Relaxed structures: Fm-3m LiI(100) on R3m InGaZnO4(11-20)

8 cells of LiI(100) on 3 of InGaZnO4(11-20), with [01-3] along [2-201]; the film is strained by +4.6% and −1.1% in the plane and −0.8% along its normal. The learned potential PET-MAD placed the film on the substrate, for up to three pairs of terminations. DFT then relaxed up to 6 Å on each side of the interface, with the rest of the substrate held and the rest of the film rigid, and the same atoms of each slab alone.

The interface (33 Ga, 56 I, 33 In, 56 Li, 132 O and 33 Zn atoms), relaxed in r2SCAN+rVV10:
343
Lattice="-3.822 8.5737 0 -13.3769 -8.5737 0 0 0 51.2" pbc="T T F"
O -15.221 -4.394 6.796
O -9.488 -4.394 6.796
O -15.274 -0.741 6.826
O -9.541 -0.741 6.826
O -3.808 -0.741 6.826
O -7.577 4.18 6.796
O -13.064 -6.434 6.907
O -11.594 -2.841 6.939
O -5.861 -2.841 6.939
O -11.153 2.14 6.907
O -5.42 2.14 6.907
O -3.95 5.733 6.939
In -11.442 -5.138 7.054
Ga -15.481 -2.555 7.068
Ga -9.748 -2.555 7.068
Ga -4.015 -2.555 7.068
In -9.531 3.436 7.054
In -3.798 3.436 7.054
Zn -13.01 -8.293 7.165
Zn -11.1 0.28 7.165
Zn -5.367 0.28 7.165
O -12.35 -0.506 8.435
O -6.617 -0.506 8.435
O -0.884 -0.506 8.435
Zn -14.282 -0.008 8.449
Zn -8.549 -0.008 8.449
Zn -2.816 -0.008 8.449
O -10.463 -6.574 8.467
In -14.308 -5.524 8.467
Ga -12.453 -2.486 8.548
Ga -6.72 -2.486 8.548
O -8.553 2 8.467
O -2.82 2 8.467
In -12.398 3.05 8.467
In -6.665 3.05 8.467
Ga -4.809 6.088 8.548
O -14.339 -2.477 8.611
O -8.607 -2.477 8.611
O -6.696 6.097 8.611
O -12.497 -4.435 8.78
O -10.586 4.138 8.78
O -4.853 4.138 8.78
O -13.399 -6.634 10.197
In -11.465 -5.611 10.224
O -9.589 -4.479 10.191
Ga -15.294 -2.521 10.228
Ga -9.561 -2.521 10.228
O -11.461 -2.397 10.206
O -5.728 -2.397 10.206
O -15.241 -0.502 10.161
O -9.508 -0.502 10.161
O -3.775 -0.502 10.161
Zn -17.178 -0.022 10.217
Zn -11.445 -0.022 10.217
Zn -5.712 -0.022 10.217
O -11.488 1.939 10.197
O -5.755 1.939 10.197
In -9.554 2.963 10.224
In -3.821 2.963 10.224
O -7.678 4.095 10.191
O -1.945 4.095 10.191
Ga -7.65 6.053 10.228
O -3.817 6.177 10.206
O -10.51 -6.6 11.853
In -14.332 -5.541 11.853
O -12.421 -4.467 11.853
O -14.332 -2.5 11.853
Ga -12.421 -2.518 11.853
O -8.599 -2.5 11.853
Ga -6.688 -2.518 11.853
O -12.421 -0.55 11.853
O -0.956 -0.55 11.853
O -6.688 -0.55 11.853
Zn -14.332 0.006 11.853
Zn -8.599 0.006 11.853
Zn -2.866 0.006 11.853
O -8.599 1.974 11.853
O -2.866 1.974 11.853
In -12.421 3.033 11.853
In -6.688 3.033 11.853
O -10.51 4.107 11.853
O -4.777 4.107 11.853
O -6.688 6.074 11.853
Ga -4.777 6.055 11.853
Zn -13.377 -8.567 13.508
O -13.377 -6.6 13.508
In -11.466 -5.541 13.508
O -9.555 -4.467 13.508
Ga -15.288 -2.518 13.508
O -11.466 -2.5 13.508
Ga -9.555 -2.518 13.508
O -5.733 -2.5 13.508
O -15.288 -0.55 13.508
O -9.555 -0.55 13.508
O -3.822 -0.55 13.508
Zn -11.466 0.006 13.508
Zn -5.733 0.006 13.508
O -11.466 1.974 13.508
O -5.733 1.974 13.508
In -9.555 3.033 13.508
In -3.822 3.033 13.508
O -7.644 4.107 13.508
O -1.911 4.107 13.508
Ga -7.644 6.055 13.508
O -3.822 6.074 13.508
O -10.51 -6.6 15.163
In -14.332 -5.541 15.163
O -12.421 -4.467 15.163
O -14.332 -2.5 15.163
Ga -12.421 -2.518 15.163
O -8.599 -2.5 15.163
Ga -6.688 -2.518 15.163
O -12.421 -0.55 15.163
O -0.956 -0.55 15.163
O -6.688 -0.55 15.163
Zn -14.332 0.006 15.163
Zn -8.599 0.006 15.163
Zn -2.866 0.006 15.163
O -8.599 1.974 15.163
O -2.866 1.974 15.163
In -12.421 3.033 15.163
In -6.688 3.033 15.163
O -10.51 4.107 15.163
O -4.777 4.107 15.163
O -6.688 6.074 15.163
Ga -4.777 6.055 15.163
Zn -13.377 -8.567 16.818
O -13.377 -6.6 16.818
In -11.466 -5.541 16.818
O -9.555 -4.467 16.818
Ga -15.288 -2.518 16.818
O -11.466 -2.5 16.818
Ga -9.555 -2.518 16.818
O -5.733 -2.5 16.818
O -15.288 -0.55 16.818
O -9.555 -0.55 16.818
O -3.822 -0.55 16.818
Zn -11.466 0.006 16.818
Zn -5.733 0.006 16.818
O -11.466 1.974 16.818
O -5.733 1.974 16.818
In -9.555 3.033 16.818
In -3.822 3.033 16.818
O -7.644 4.107 16.818
O -1.911 4.107 16.818
Ga -7.644 6.055 16.818
O -3.822 6.074 16.818
O -10.51 -6.6 18.473
In -14.332 -5.541 18.473
O -12.421 -4.467 18.473
O -14.332 -2.5 18.473
Ga -12.421 -2.518 18.473
O -8.599 -2.5 18.473
Ga -6.688 -2.518 18.473
O -12.421 -0.55 18.473
O -0.956 -0.55 18.473
O -6.688 -0.55 18.473
Zn -14.332 0.006 18.473
Zn -8.599 0.006 18.473
Zn -2.866 0.006 18.473
O -8.599 1.974 18.473
O -2.866 1.974 18.473
In -12.421 3.033 18.473
In -6.688 3.033 18.473
O -10.51 4.107 18.473
O -4.777 4.107 18.473
O -6.688 6.074 18.473
Ga -4.777 6.055 18.473
O -13.4 -6.644 20.094
In -11.467 -5.611 20.113
O -9.569 -4.475 20.137
Ga -15.302 -2.515 20.077
Ga -9.529 -2.524 20.146
O -11.433 -2.422 20.093
O -5.738 -2.418 20.147
O -15.266 -0.509 20.149
Zn -11.429 -0.019 20.099
Zn -5.723 -0.044 20.142
O -11.48 1.945 20.105
O -5.747 1.922 20.089
In -9.56 2.987 20.107
In -3.821 2.967 20.104
O -7.677 4.106 20.111
O -1.944 4.1 20.12
Ga -7.647 6.063 20.128
O -3.823 6.17 20.117
Zn -3.82 8.541 20.139
O -9.5 -0.538 20.174
O -3.779 -0.516 20.159
O -12.482 -4.451 21.587
O -4.834 4.124 21.563
O -14.294 -2.451 21.653
Ga -12.396 -2.495 21.741
In -6.672 3.011 21.742
O -10.551 4.121 21.653
In -14.305 -5.577 21.761
O -8.592 -2.481 21.817
Ga -6.679 -2.508 21.849
O -12.38 -0.515 21.831
Zn -14.31 0.004 21.84
O -8.599 1.951 21.813
In -12.44 3.004 21.781
O -6.693 6.119 21.765
Ga -4.802 6.066 21.778
O -10.545 -6.593 21.858
O -6.622 -0.532 21.909
O -0.881 -0.528 21.92
Zn -8.556 -0.035 21.872
Zn -2.834 0.011 21.856
O -2.848 2.017 21.87
Ga -15.395 -2.628 23.169
Zn -11.219 0.179 23.199
O -11.469 -2.767 23.305
In -9.517 3.266 23.307
In -3.801 3.405 23.327
O -3.841 5.707 23.327
O -13.18 -6.505 23.39
In -11.52 -5.135 23.363
Ga -9.637 -2.601 23.446
Zn -16.959 0.147 23.385
Zn -5.542 0.236 23.361
O -11.32 2.064 23.362
O -5.559 2.164 23.372
O -7.556 4.088 23.373
Ga -7.702 6.009 23.413
O -9.493 -4.548 23.487
O -15.068 -4.422 23.463
O -5.772 -2.774 23.476
O -15.218 -0.806 23.536
O -3.79 -0.625 23.481
O -9.535 -0.66 23.565
Li -14.276 -5.629 24.729
Li -12.32 2.948 24.744
Li -6.626 3.042 24.725
Li -8.905 -0.158 25.242
Li -3.283 -0.057 25.209
Li -6.087 -2.537 25.319
Li -14.906 -0.677 25.333
I -6.249 0.121 26.001
I -6.961 5.852 26.033
I -12.346 -4.391 26.134
I -8.705 -2.892 26.086
I -9.367 2.619 26.059
I -3.38 2.814 26.072
I -0.199 -0.023 26.209
I -12.935 0.687 26.326
Li -11.601 -6.782 27.122
I -15.106 -1.984 29.461
I -6.457 -2.001 29.588
I -10.76 -1.931 29.592
Li -12.698 0.224 29.599
I -6.212 2.334 29.566
I -10.977 -6.191 29.681
I -10.545 2.326 29.699
I -1.869 2.284 29.653
I -6.036 6.579 29.705
Li -13.207 -4.157 29.759
Li -8.696 -4.003 29.771
Li -8.609 0.064 29.815
Li -4.329 0.104 29.8
Li -8.292 4.368 29.789
Li -3.979 4.381 29.755
Li -3.965 8.473 29.789
I -13.278 -8.403 32.606
Li -11.009 -6.259 32.606
I -13.039 -4.116 32.606
I -8.74 -4.116 32.606
Li -15.07 -1.972 32.606
Li -10.77 -1.972 32.606
Li -6.47 -1.972 32.606
I -12.8 0.171 32.606
I -8.501 0.171 32.606
I -4.201 0.171 32.606
Li -10.531 2.314 32.606
Li -6.231 2.314 32.606
Li -1.932 2.314 32.606
I -8.262 4.458 32.606
I -3.962 4.458 32.606
Li -5.992 6.601 32.606
Li -13.278 -8.403 35.567
I -11.009 -6.259 35.567
Li -13.039 -4.116 35.567
Li -8.74 -4.116 35.567
I -15.07 -1.972 35.567
I -10.77 -1.972 35.567
I -6.47 -1.972 35.567
Li -12.8 0.171 35.567
Li -8.501 0.171 35.567
Li -4.201 0.171 35.567
I -10.531 2.314 35.567
I -6.231 2.314 35.567
I -1.932 2.314 35.567
Li -8.262 4.458 35.567
Li -3.962 4.458 35.567
I -5.992 6.601 35.567
I -13.278 -8.403 38.529
Li -11.009 -6.259 38.529
I -13.039 -4.116 38.529
I -8.74 -4.116 38.529
Li -15.07 -1.972 38.529
Li -10.77 -1.972 38.529
Li -6.47 -1.972 38.529
I -12.8 0.171 38.529
I -8.501 0.171 38.529
I -4.201 0.171 38.529
Li -10.531 2.314 38.529
Li -6.231 2.314 38.529
Li -1.932 2.314 38.529
I -8.262 4.458 38.529
I -3.962 4.458 38.529
Li -5.992 6.601 38.529
I -11.009 -6.264 41.424
I -15.07 -1.977 41.424
I -10.77 -1.977 41.424
I -6.47 -1.977 41.424
I -10.531 2.31 41.424
I -6.231 2.31 41.424
I -1.932 2.31 41.424
I -5.992 6.597 41.424
Li -13.257 -8.387 41.548
Li -13.018 -4.1 41.548
Li -8.719 -4.1 41.548
Li -12.779 0.187 41.548
Li -8.48 0.187 41.548
Li -4.18 0.187 41.548
Li -8.241 4.474 41.548
Li -3.941 4.474 41.548
Li -11.001 -6.253 44.205
Li -15.062 -1.966 44.205
Li -10.762 -1.966 44.205
Li -6.462 -1.966 44.205
Li -10.523 2.321 44.205
Li -6.223 2.321 44.205
Li -1.923 2.321 44.205
Li -5.984 6.608 44.205
I -13.274 -8.404 44.458
I -13.035 -4.117 44.458
I -8.736 -4.117 44.458
I -12.796 0.17 44.458
I -8.497 0.17 44.458
I -4.197 0.17 44.458
I -8.258 4.457 44.458
I -3.958 4.457 44.458

The strained slab of Fm-3m LiI(100) alone (56 I and 56 Li atoms), relaxed in r2SCAN+rVV10:
112
Lattice="-3.822 8.5737 0 -13.3769 -8.5737 0 0 0 32" pbc="T T F"
I -13.304 -8.416 7.103
I -13.015 -4.127 7.111
I -8.705 -4.111 7.106
I -12.829 0.156 7.108
I -8.532 0.157 7.101
I -4.216 0.174 7.114
I -8.227 4.462 7.107
I -3.934 4.459 7.106
Li -10.785 -6.056 7.396
Li -14.91 -1.786 7.38
Li -10.621 -1.814 7.377
Li -6.311 -1.772 7.387
Li -10.284 2.509 7.389
Li -6.003 2.527 7.393
Li -1.734 2.484 7.388
Li -5.806 6.765 7.384
Li -13.252 -8.359 10.016
Li -12.991 -4.081 10.018
Li -8.68 -4.059 10.008
Li -12.768 0.199 10.017
Li -8.489 0.216 10.009
Li -4.178 0.194 10.03
Li -8.203 4.504 10.018
Li -3.912 4.509 10.024
I -10.783 -1.989 10.149
I -6.481 -1.989 10.148
I -10.549 2.296 10.149
I -6.004 6.585 10.15
I -11.022 -6.28 10.153
I -15.083 -1.995 10.151
I -6.251 2.296 10.151
I -1.949 2.296 10.156
I -13.28 -8.408 13.047
Li -11.011 -6.265 13.047
I -13.042 -4.121 13.047
I -8.742 -4.121 13.047
Li -15.072 -1.978 13.047
Li -10.772 -1.978 13.047
Li -6.473 -1.978 13.047
I -12.803 0.166 13.047
I -8.503 0.166 13.047
I -4.203 0.166 13.047
Li -10.533 2.309 13.047
Li -6.234 2.309 13.047
Li -1.934 2.309 13.047
I -8.264 4.453 13.047
I -3.964 4.453 13.047
Li -5.995 6.596 13.047
Li -13.28 -8.408 16.009
I -11.011 -6.265 16.009
Li -13.042 -4.121 16.009
Li -8.742 -4.121 16.009
I -15.072 -1.978 16.009
I -10.772 -1.978 16.009
I -6.473 -1.978 16.009
Li -12.803 0.166 16.009
Li -8.503 0.166 16.009
Li -4.203 0.166 16.009
I -10.533 2.309 16.009
I -6.234 2.309 16.009
I -1.934 2.309 16.009
Li -8.264 4.453 16.009
Li -3.964 4.453 16.009
I -5.995 6.596 16.009
I -13.28 -8.408 18.97
Li -11.011 -6.265 18.97
I -13.042 -4.121 18.97
I -8.742 -4.121 18.97
Li -15.072 -1.978 18.97
Li -10.772 -1.978 18.97
Li -6.473 -1.978 18.97
I -12.803 0.166 18.97
I -8.503 0.166 18.97
I -4.203 0.166 18.97
Li -10.533 2.309 18.97
Li -6.234 2.309 18.97
Li -1.934 2.309 18.97
I -8.264 4.453 18.97
I -3.964 4.453 18.97
Li -5.995 6.596 18.97
I -11.011 -6.269 21.865
I -15.072 -1.982 21.865
I -10.772 -1.982 21.865
I -6.473 -1.982 21.865
I -10.533 2.305 21.865
I -6.234 2.305 21.865
I -1.934 2.305 21.865
I -5.995 6.592 21.865
Li -13.259 -8.392 21.99
Li -13.021 -4.105 21.99
Li -8.721 -4.105 21.99
Li -12.782 0.182 21.99
Li -8.482 0.181 21.99
Li -4.182 0.181 21.99
Li -8.243 4.468 21.99
Li -3.943 4.468 21.99
Li -11.003 -6.258 24.646
Li -15.064 -1.971 24.646
Li -10.764 -1.971 24.646
Li -6.464 -1.971 24.646
Li -10.525 2.316 24.646
Li -6.226 2.316 24.646
Li -1.926 2.316 24.646
Li -5.987 6.603 24.646
I -13.276 -8.409 24.899
I -13.037 -4.122 24.899
I -8.738 -4.122 24.899
I -12.799 0.165 24.899
I -8.499 0.165 24.899
I -4.199 0.165 24.899
I -8.26 4.452 24.899
I -3.96 4.452 24.899
